Relaxed structures: I4/m Ti4O5(001) on Pm-3n Cr3Si(100)

1 cell of Ti4O5(001) on 2 of Cr3Si(100), with [010] along [011]; the film is strained by −4.2% and −4.2% in the plane and +3.2% along its normal. The learned potential PET-MAD placed the film on the substrate, for up to three pairs of terminations. DFT then relaxed up to 6 Å on each side of the interface, with the rest of the substrate held and the rest of the film rigid, and the same atoms of each slab alone.

The interface (36 Cr, 30 O, 12 Si and 24 Ti atoms), relaxed in r2SCAN+rVV10:
102
Lattice="4.4659 4.4659 0 -4.4659 4.4659 0 0 0 38.4" pbc="T T F"
Si -0.002 4.467 6.737
Si 4.463 4.467 6.737
Cr -2.237 3.417 6.971
Cr 2.229 3.417 6.971
Cr -2.235 5.51 6.972
Cr 2.231 5.51 6.972
Cr 0.003 2.234 7.742
Cr 0.003 6.7 7.742
Cr -3.374 4.467 9.019
Cr -1.093 4.467 9.019
Cr 1.092 4.467 9.019
Cr 3.373 4.467 9.019
Si -2.232 2.234 9.061
Si 2.234 2.234 9.061
Cr 0.001 2.234 10.093
Cr 0.001 6.7 10.093
Si 0 0.002 11.242
Cr -2.233 3.361 11.242
Cr 2.233 3.361 11.242
Si 0 4.468 11.242
Cr -2.233 5.573 11.243
Cr 2.233 5.573 11.243
Cr 0 2.233 12.346
Cr 0 6.699 12.346
Si -2.233 2.233 13.462
Si 2.233 2.233 13.462
Cr -3.349 4.466 13.462
Cr -1.116 4.466 13.462
Cr 1.116 4.466 13.462
Cr 3.349 4.466 13.462
Cr -0.001 6.698 14.55
Cr -0.001 2.234 14.553
Cr -2.229 3.347 15.726
Cr 2.228 3.339 15.691
Si -0.009 4.478 15.705
Cr -2.238 5.586 15.731
Cr 2.231 5.59 15.687
Si 0.006 8.92 15.702
Cr 0.004 2.234 16.787
Cr -0.001 6.698 16.889
Cr 3.322 4.441 17.884
Cr 1.148 4.475 17.889
Si 2.225 2.25 18.02
Cr -3.331 4.445 17.988
Cr -1.134 4.491 17.994
Si 2.237 6.675 17.984
Cr -0.012 2.243 18.898
Cr 0.011 6.71 18.934
Ti -1.96 3.063 20.421
Ti 3.585 4.795 20.425
Ti 0.743 4.051 20.504
Ti -2.623 5.821 20.477
O -0.071 2.183 20.861
O 2.506 3.165 21.083
O -3.621 4.062 21.097
O -1.006 4.752 21.128
O 1.841 5.737 21.092
O -2.784 5.747 22.991
Ti -3.708 4.026 23.124
O 0.869 3.991 23.057
Ti 1.709 5.87 23.08
O -0.093 6.691 23.062
Ti 2.566 3.03 23.151
O -1.856 3.155 23.167
Ti -0.887 4.891 23.153
O 3.449 4.898 23.17
Ti 0.743 3.973 25.129
O 1.611 5.761 25.129
Ti -2.776 5.876 25.068
O -0.071 2.228 25.181
O -3.63 3.969 25.178
Ti 3.546 4.956 25.246
Ti -1.855 3.019 25.295
O 2.645 3.171 25.284
O -1.023 4.928 25.258
Ti -3.628 3.968 27.215
O -2.854 5.796 27.2
Ti 1.75 5.902 27.154
O 0.858 4.054 27.276
O -0.062 6.701 27.276
Ti 2.603 3.017 27.429
O -1.738 3.142 27.439
O 3.486 4.881 27.38
Ti -0.962 4.969 27.379
O 1.697 5.793 29.297
Ti -2.664 5.882 29.325
O 0.009 2.238 29.434
O 2.842 3.116 29.421
O -3.557 4.02 29.363
O -0.883 4.914 29.432
Ti 0.922 3.978 29.493
Ti -1.793 3.034 29.59
Ti 3.577 4.968 29.56
Ti 2.653 3.091 31.363
Ti -3.57 4.032 31.359
Ti -0.787 4.842 31.385
Ti 1.924 5.861 31.364
O -2.607 5.755 31.512
O 0.964 4.028 31.634
O -1.747 3.184 31.727
O 3.61 4.864 31.698
O 0.03 6.691 31.718

The strained slab of I4/m Ti4O5(001) alone (30 O and 24 Ti atoms), relaxed in r2SCAN+rVV10:
54
Lattice="4.4659 4.4659 0 -4.4659 4.4659 0 0 0 24" pbc="T T F"
O -0.371 2.426 6.42
O 2.364 3.368 6.547
O 1.366 5.932 6.513
O -3.892 4.294 6.603
O -1.308 5.024 6.654
Ti 1.506 1.645 6.85
Ti -2.248 3.199 6.833
Ti 0.509 4.221 6.88
Ti 3.226 5.09 6.864
Ti 1.433 6.078 8.63
Ti 2.295 3.245 8.69
Ti -3.972 4.147 8.675
Ti -1.277 5.177 8.726
O -0.368 6.89 8.848
O 1.274 1.523 8.857
O -2.082 3.354 8.89
O 0.515 4.219 8.878
O 3.185 5.099 8.891
O -3.904 4.216 10.849
O 1.369 5.973 10.806
Ti 1.404 1.63 10.916
O -0.378 2.448 10.94
O 2.345 3.383 10.941
O -1.308 5.126 10.926
Ti 0.465 4.211 10.959
Ti 3.261 5.155 11.033
Ti -2.167 3.238 11.079
O 1.327 1.535 12.933
Ti -3.914 4.173 12.948
Ti 1.464 6.107 12.887
O 0.572 4.259 13.009
O -0.348 6.906 13.009
O 3.201 5.086 13.113
Ti -1.247 5.174 13.111
Ti 2.317 3.222 13.161
O -2.024 3.347 13.171
O 1.411 5.998 15.03
Ti 1.517 1.622 15.058
O -3.842 4.225 15.096
O -0.276 2.443 15.167
O 2.557 3.321 15.153
Ti 0.637 4.183 15.226
O -1.168 5.119 15.165
Ti -2.079 3.239 15.322
Ti 3.292 5.174 15.293
Ti 2.368 3.296 17.096
Ti -3.855 4.237 17.092
Ti -1.073 5.047 17.118
Ti 1.639 6.066 17.097
O -2.892 5.96 17.245
O 0.678 4.233 17.367
O 3.325 5.069 17.43
O -2.033 3.389 17.46
O -0.256 6.896 17.451

The interface (36 Cr, 30 O, 12 Si and 24 Ti atoms), relaxed in r2SCAN+rVV10:
102
Lattice="4.4659 4.4659 0 -4.4659 4.4659 0 0 0 40.32" pbc="T T F"
Cr 0.002 2.225 7.386
Cr 0.002 6.691 7.386
Si -2.232 2.236 8.271
Si 2.234 2.236 8.271
Cr -3.45 4.468 8.337
Cr -1.015 4.468 8.336
Cr 1.016 4.468 8.337
Cr 3.451 4.468 8.336
Cr 0 2.234 9.393
Cr 0 6.699 9.393
Cr -2.234 3.345 10.544
Cr 2.232 3.345 10.544
Cr -2.234 5.587 10.544
Cr 2.232 5.587 10.544
Si -0.001 0.001 10.582
Si -0.001 4.466 10.582
Cr 0.001 2.231 11.715
Cr 0.001 6.697 11.715
Si -2.233 2.233 12.779
Si 2.233 2.233 12.779
Cr -3.349 4.466 12.779
Cr -1.116 4.466 12.779
Cr 1.116 4.466 12.779
Cr 3.349 4.466 12.779
Cr 0 2.233 13.895
Cr 0 6.699 13.895
Si 0 0 15.01
Cr -2.234 3.349 15.01
Cr 2.234 3.343 15.017
Si 0 4.465 15.013
Cr -2.233 5.588 15.017
Cr 2.234 5.583 15.01
Cr 0.007 2.235 16.224
Cr -0.007 6.695 16.223
Si -2.232 2.235 17.201
Si 2.233 2.233 17.248
Cr -3.357 4.468 17.229
Cr -1.105 4.471 17.235
Cr 1.104 4.458 17.232
Cr 3.357 4.464 17.229
Cr 0.022 2.236 18.518
Cr -0.02 6.693 18.514
Cr -2.233 3.357 19.34
Cr 2.233 5.57 19.326
Cr 2.25 3.405 19.391
Cr -2.245 5.519 19.39
Si -4.462 4.466 19.477
Si 0.003 4.464 19.505
Ti 0.861 1.908 21.507
Ti -0.831 7.053 21.489
Ti -2.567 3.705 21.704
Ti 2.595 5.299 21.663
O 0.01 0.024 21.922
O -0.92 2.562 22.3
O 1.955 3.501 22.324
O -1.91 5.503 22.305
O 0.948 6.399 22.301
O -2.682 3.574 24.237
O 0.946 1.807 24.293
Ti -0.777 2.719 24.314
Ti 1.795 3.692 24.281
O -0.013 4.526 24.255
Ti 0.844 6.323 24.299
Ti -1.83 5.347 24.379
O 2.692 5.46 24.413
O -0.916 7.202 24.41
O 1.707 3.588 26.336
Ti -2.688 3.713 26.302
O 0.012 0.06 26.41
Ti 0.834 1.8 26.356
O 0.927 6.268 26.381
O -0.935 2.758 26.453
Ti 2.695 5.317 26.524
O -1.724 5.467 26.51
Ti -0.823 7.248 26.473
O -2.769 3.632 28.417
Ti 1.834 3.738 28.372
Ti 0.922 6.27 28.433
O 0.942 1.89 28.494
O 0.022 4.536 28.493
Ti -0.877 2.805 28.596
Ti -1.779 5.318 28.646
O -0.896 7.183 28.597
O 2.812 5.443 28.656
O 1.781 3.629 30.514
Ti -2.579 3.718 30.542
O -0.799 2.75 30.649
O -1.539 5.417 30.638
O 0.994 6.321 30.58
Ti 1.006 1.813 30.71
O -4.372 4.539 30.652
Ti 2.757 5.335 30.807
Ti -0.804 7.27 30.778
Ti -0.703 2.678 32.602
Ti 2.009 3.696 32.582
Ti -1.728 5.393 32.58
Ti 0.981 6.333 32.577
O -2.523 3.59 32.729
O 1.048 1.864 32.852
O 0.114 4.527 32.935
O 2.803 5.486 32.945
O -0.771 7.165 32.915
